Relaxed structures: Fm-3m TiN(100) on I-42d AgInTe2(110)

13 cells of TiN(100) on 2 of AgInTe2(110), with [01-2] along [1-10]; the film is strained by +5.0% and −4.6% in the plane and +0.4% along its normal. The learned potential PET-MAD placed the film on the substrate, for up to three pairs of terminations. DFT then relaxed up to 6 Å on each side of the interface, with the rest of the substrate held and the rest of the film rigid, and the same atoms of each slab alone.

The interface (20 Ag, 20 In, 78 N, 40 Te and 78 Ti atoms), relaxed in r2SCAN+rVV10:
236
Lattice="5.3875 7.4418 0 -10.2796 7.4418 0 0 0 48" pbc="T T F"
Te -1.247 6.55 6.686
Te -3.693 13.991 6.686
Te -6.416 10.289 7.187
Te 1.418 10.289 7.187
In -1.621 4.16 7.885
Ag -6.917 7.601 7.937
Ag 0.917 7.601 7.937
In -4.067 11.602 7.885
Ag -2.165 7.15 9.207
Ag -4.611 14.591 9.207
Te 0.016 2.611 9.515
In 2.587 3.719 9.509
Te -4.969 6.512 9.519
Te 2.864 6.512 9.519
Te -2.43 10.053 9.515
In 0.141 11.161 9.509
Te -1.173 6.496 11.741
Te -3.619 13.938 11.741
Te -3.843 2.807 11.78
Ag -1.223 3.721 11.761
In -6.363 7.442 11.761
In 1.471 7.442 11.761
Te -6.289 10.248 11.78
Ag -3.669 11.163 11.761
Te 0.073 2.807 14.038
Te -2.373 10.248 14.038
In 0 0 14.057
Ag -5.14 3.721 14.057
Ag 2.694 3.721 14.057
Te -5.089 6.496 14.077
Te 2.744 6.496 14.077
In -2.446 7.442 14.057
Te -6.312 10.217 16.335
Te 1.521 10.217 16.335
In -1.223 3.721 16.354
Te -8.983 6.527 16.374
Te -1.15 6.528 16.374
Ag -6.363 7.442 16.354
Ag 1.471 7.442 16.354
In -3.669 11.163 16.354
Te -5.066 6.527 18.632
Te 2.767 6.527 18.632
Ag 0 0 18.651
Te 0.05 2.775 18.671
In -5.14 3.721 18.651
In 2.694 3.721 18.651
Ag -2.446 7.442 18.651
Te -2.396 10.217 18.671
Ag -1.223 3.721 20.948
Te -1.173 6.496 20.928
In -6.363 7.442 20.948
In 1.471 7.442 20.948
Ag -3.669 11.163 20.948
Te -3.619 13.938 20.928
Te -3.843 2.807 20.968
Te -6.289 10.248 20.968
In 0 0 23.245
Te 0.073 2.807 23.225
Ag -5.14 3.721 23.245
Ag 2.694 3.721 23.245
In -2.446 7.442 23.245
Te -2.373 10.248 23.225
Te -5.089 6.496 23.264
Te 2.744 6.496 23.264
Te -6.334 9.946 25.291
Te 1.555 10.011 25.432
In -3.873 11.181 25.391
In -1.258 3.705 25.568
Ag -6.409 7.193 25.632
Te -3.731 13.968 25.623
Te -1.216 6.548 25.674
Ag 1.53 7.23 25.685
Ag -3.163 7.712 27.426
Ag 4.713 7.603 27.567
Te 0.266 2.697 27.784
Te -5.221 6.001 27.841
Te -2.758 10.383 27.811
Te 2.615 5.943 27.911
In -7.049 10.452 27.947
In 0.241 10.531 27.892
N -0.169 5.369 30.646
Ti -4.85 5.782 30.639
N -4.002 13.393 30.61
N -1.051 2.514 30.742
Ti 0.755 3.402 30.703
N -3.777 3.646 30.698
N 2.609 4.239 30.737
N -6.612 4.815 30.705
Ti 1.653 6.263 30.669
N -2.932 6.516 30.659
N 3.505 7.119 30.741
N -5.738 7.705 30.672
N 0.722 8.219 30.651
Ti -3.86 8.505 30.74
N -8.518 8.806 30.671
N -2.039 9.35 30.712
Ti -6.649 9.62 30.69
Ti -0.153 10.132 30.703
N -4.85 10.521 30.688
Ti -3.04 11.383 30.68
Ti -5.883 12.626 30.728
Ti -0.043 0.516 30.759
Ti -2.028 4.556 30.796
Ti -7.573 6.818 30.752
Ti -1.107 7.356 30.794
Ti 2.589 9.019 30.798
N -7.564 6.816 32.749
N -3.036 11.389 32.744
N -5.825 12.542 32.749
N -0.055 0.504 32.768
Ti -1.035 2.54 32.822
N 0.8 3.374 32.761
Ti -3.836 3.678 32.801
Ti 2.634 4.204 32.781
N -1.992 4.534 32.775
Ti -6.564 4.761 32.78
Ti -0.114 5.33 32.81
N -4.779 5.676 32.75
N 1.665 6.238 32.765
Ti -2.956 6.507 32.808
Ti 3.496 7.065 32.821
N -1.116 7.372 32.771
Ti -5.735 7.675 32.804
Ti 0.699 8.261 32.824
N -3.896 8.524 32.752
Ti -8.525 8.874 32.796
N 2.546 9.08 32.782
Ti -2.084 9.445 32.801
N -6.684 9.665 32.762
N -0.243 10.234 32.765
Ti -4.884 10.551 32.782
Ti -3.97 13.338 32.787
Ti -0.049 0.498 34.873
N -1.021 2.521 34.946
Ti 0.807 3.375 34.877
N -3.811 3.663 34.937
N 2.63 4.233 34.933
Ti -2.004 4.542 34.867
N -6.598 4.799 34.93
N -0.161 5.371 34.938
Ti -4.809 5.726 34.877
Ti 1.643 6.284 34.882
N -2.949 6.52 34.936
Ti -7.566 6.816 34.855
N 3.501 7.093 34.945
Ti -1.113 7.367 34.865
N -5.73 7.671 34.935
N 0.709 8.242 34.944
Ti -3.884 8.504 34.865
N -8.518 8.821 34.933
Ti 2.562 9.053 34.875
N -2.074 9.39 34.935
Ti -6.661 9.619 34.875
Ti -0.227 10.209 34.876
N -4.861 10.534 34.93
Ti -3.044 11.404 34.868
Ti -5.845 12.567 34.863
N -3.999 13.386 34.928
N -0.065 0.513 37.012
Ti -1.023 2.514 37.044
N 0.802 3.375 37.012
Ti -3.81 3.659 37.044
Ti 2.63 4.232 37.044
N -1.985 4.52 37.012
Ti -6.597 4.804 37.044
Ti -0.156 5.377 37.044
N -4.772 5.665 37.012
N 1.669 6.238 37.012
Ti -2.943 6.521 37.044
N -7.558 6.81 37.012
Ti 3.497 7.094 37.044
N -1.118 7.383 37.012
Ti -5.73 7.666 37.044
Ti 0.711 8.239 37.044
N -3.905 8.527 37.012
Ti -8.516 8.811 37.044
N 2.535 9.1 37.012
Ti -2.076 9.384 37.044
N -6.691 9.672 37.012
N -0.251 10.245 37.012
Ti -4.863 10.529 37.044
N -3.038 11.39 37.012
N -5.824 12.535 37.012
Ti -3.996 13.391 37.044
Ti -0.066 0.511 39.123
N -1.026 2.515 39.147
Ti 0.801 3.373 39.123
N -3.813 3.66 39.147
N 2.627 4.233 39.147
Ti -1.986 4.518 39.123
N -6.6 4.805 39.147
N -0.159 5.378 39.147
Ti -4.772 5.663 39.123
Ti 1.668 6.236 39.123
N -2.946 6.522 39.147
Ti -7.559 6.808 39.123
N 3.494 7.095 39.147
Ti -1.119 7.381 39.123
N -5.733 7.667 39.147
N 0.708 8.24 39.147
Ti -3.905 8.525 39.123
N -8.519 8.812 39.147
Ti 2.535 9.098 39.123
N -2.079 9.385 39.147
Ti -6.692 9.67 39.123
Ti -0.252 10.243 39.123
N -4.866 10.53 39.147
Ti -3.038 11.388 39.123
Ti -5.825 12.533 39.123
N -3.999 13.392 39.147
Ti -1.027 2.517 41.129
Ti -3.814 3.662 41.129
Ti 2.627 4.234 41.129
Ti -6.6 4.807 41.129
Ti -0.16 5.379 41.129
Ti -2.947 6.524 41.129
Ti 3.494 7.097 41.129
Ti -5.733 7.669 41.129
Ti 0.707 8.242 41.129
Ti -8.52 8.814 41.129
Ti -2.08 9.386 41.129
Ti -4.866 10.531 41.129
Ti -3.999 13.394 41.129
N -0.066 0.515 41.322
N 0.801 3.377 41.322
N -1.986 4.522 41.322
N -4.773 5.667 41.322
N 1.667 6.239 41.322
N -7.559 6.812 41.322
N -1.119 7.384 41.322
N -3.906 8.529 41.322
N 2.534 9.101 41.322
N -6.692 9.674 41.322
N -0.252 10.246 41.322
N -3.039 11.391 41.322
N -5.825 12.536 41.322

The strained slab of Fm-3m TiN(100) alone (78 N and 78 Ti atoms), relaxed in r2SCAN+rVV10:
156
Lattice="5.3875 7.4418 0 -10.2796 7.4418 0 0 0 24" pbc="T T F"
N -1.033 2.505 6.654
N -3.82 3.649 6.654
N 2.621 4.221 6.655
N -6.606 4.794 6.655
N -0.166 5.367 6.655
N -2.953 6.511 6.655
N 3.487 7.084 6.654
N -5.739 7.656 6.654
N 0.701 8.229 6.654
N -8.526 8.802 6.654
N -2.086 9.374 6.654
N -4.872 10.519 6.654
N -4.006 13.381 6.655
Ti -0.073 0.5 6.836
Ti 0.795 3.361 6.836
Ti -1.992 4.505 6.836
Ti -4.78 5.652 6.836
Ti 1.66 6.226 6.836
Ti -7.566 6.797 6.836
Ti -1.126 7.368 6.836
Ti -3.912 8.514 6.836
Ti 2.528 9.087 6.836
Ti -6.698 9.657 6.836
Ti -0.258 10.23 6.836
Ti -3.045 11.375 6.836
Ti -5.832 12.521 6.836
N -0.074 0.501 8.814
N 0.795 3.36 8.814
N -1.992 4.507 8.814
N -4.78 5.653 8.814
N 1.66 6.226 8.814
N -7.565 6.796 8.814
N -1.126 7.369 8.814
N -3.912 8.514 8.814
N 2.528 9.086 8.814
N -6.699 9.66 8.814
N -0.259 10.231 8.814
N -3.045 11.376 8.814
N -5.831 12.52 8.814
Ti -1.034 2.506 8.854
Ti -3.821 3.65 8.854
Ti 2.62 4.223 8.854
Ti -6.606 4.792 8.855
Ti -0.165 5.365 8.855
Ti -2.951 6.509 8.854
Ti 3.49 7.079 8.854
Ti -5.739 7.656 8.854
Ti 0.701 8.23 8.854
Ti -8.525 8.798 8.854
Ti -2.086 9.373 8.854
Ti -4.873 10.519 8.854
Ti -4.005 13.382 8.855
Ti -0.073 0.498 10.907
Ti 0.796 3.358 10.907
Ti -1.992 4.507 10.907
Ti -4.778 5.649 10.907
Ti 1.661 6.225 10.907
Ti -7.569 6.804 10.907
Ti -1.128 7.374 10.907
Ti -3.912 8.514 10.907
Ti 2.527 9.089 10.907
Ti -6.697 9.658 10.907
Ti -0.256 10.227 10.907
Ti -3.042 11.373 10.907
Ti -5.832 12.523 10.907
N -1.032 2.503 10.973
N -3.818 3.648 10.973
N 2.621 4.22 10.973
N -6.606 4.793 10.973
N -0.165 5.365 10.973
N -2.952 6.509 10.973
N 3.488 7.083 10.973
N -5.738 7.653 10.973
N 0.702 8.226 10.973
N -8.525 8.8 10.973
N -2.086 9.373 10.973
N -4.871 10.518 10.973
N -4.004 13.378 10.973
N -0.074 0.501 13.045
N 0.793 3.364 13.045
N -1.993 4.509 13.045
N -4.78 5.654 13.045
N 1.66 6.226 13.045
N -7.566 6.798 13.045
N -1.126 7.371 13.045
N -3.913 8.516 13.045
N 2.527 9.088 13.045
N -6.699 9.661 13.045
N -0.259 10.233 13.045
N -3.046 11.378 13.045
N -5.833 12.523 13.045
Ti -1.032 2.503 13.077
Ti -3.818 3.648 13.077
Ti 2.622 4.22 13.077
Ti -6.605 4.793 13.077
Ti -0.165 5.365 13.077
Ti -2.951 6.51 13.077
Ti 3.489 7.082 13.077
Ti -5.738 7.655 13.077
Ti 0.702 8.227 13.077
Ti -8.524 8.8 13.077
Ti -2.084 9.372 13.077
Ti -4.871 10.517 13.077
Ti -4.004 13.379 13.077
Ti -0.074 0.5 15.156
N -1.034 2.504 15.181
Ti 0.793 3.362 15.156
N -3.821 3.649 15.181
N 2.619 4.221 15.181
Ti -1.994 4.507 15.156
N -6.608 4.794 15.181
N -0.168 5.366 15.181
Ti -4.78 5.652 15.156
Ti 1.66 6.224 15.156
N -2.954 6.511 15.181
Ti -7.567 6.796 15.156
N 3.486 7.083 15.181
Ti -1.127 7.369 15.156
N -5.741 7.656 15.181
N 0.7 8.228 15.181
Ti -3.914 8.514 15.156
N -8.527 8.801 15.181
Ti 2.527 9.086 15.156
N -2.087 9.373 15.181
Ti -6.7 9.659 15.156
Ti -0.26 10.231 15.156
N -4.874 10.518 15.181
Ti -3.047 11.376 15.156
Ti -5.833 12.521 15.156
N -4.007 13.38 15.181
Ti -1.035 2.506 17.162
Ti -3.822 3.65 17.162
Ti 2.618 4.223 17.162
Ti -6.608 4.795 17.162
Ti -0.168 5.368 17.162
Ti -2.955 6.513 17.162
Ti 3.485 7.085 17.162
Ti -5.742 7.657 17.162
Ti 0.699 8.23 17.162
Ti -8.528 8.802 17.162
Ti -2.088 9.375 17.162
Ti -4.875 10.52 17.162
Ti -4.008 13.382 17.162
N -0.075 0.503 17.356
N 0.792 3.365 17.356
N -1.994 4.51 17.356
N -4.781 5.655 17.356
N 1.659 6.228 17.356
N -7.567 6.8 17.356
N -1.127 7.372 17.356
N -3.914 8.517 17.356
N 2.526 9.09 17.356
N -6.701 9.662 17.356
N -0.26 10.235 17.356
N -3.047 11.38 17.356
N -5.834 12.524 17.356
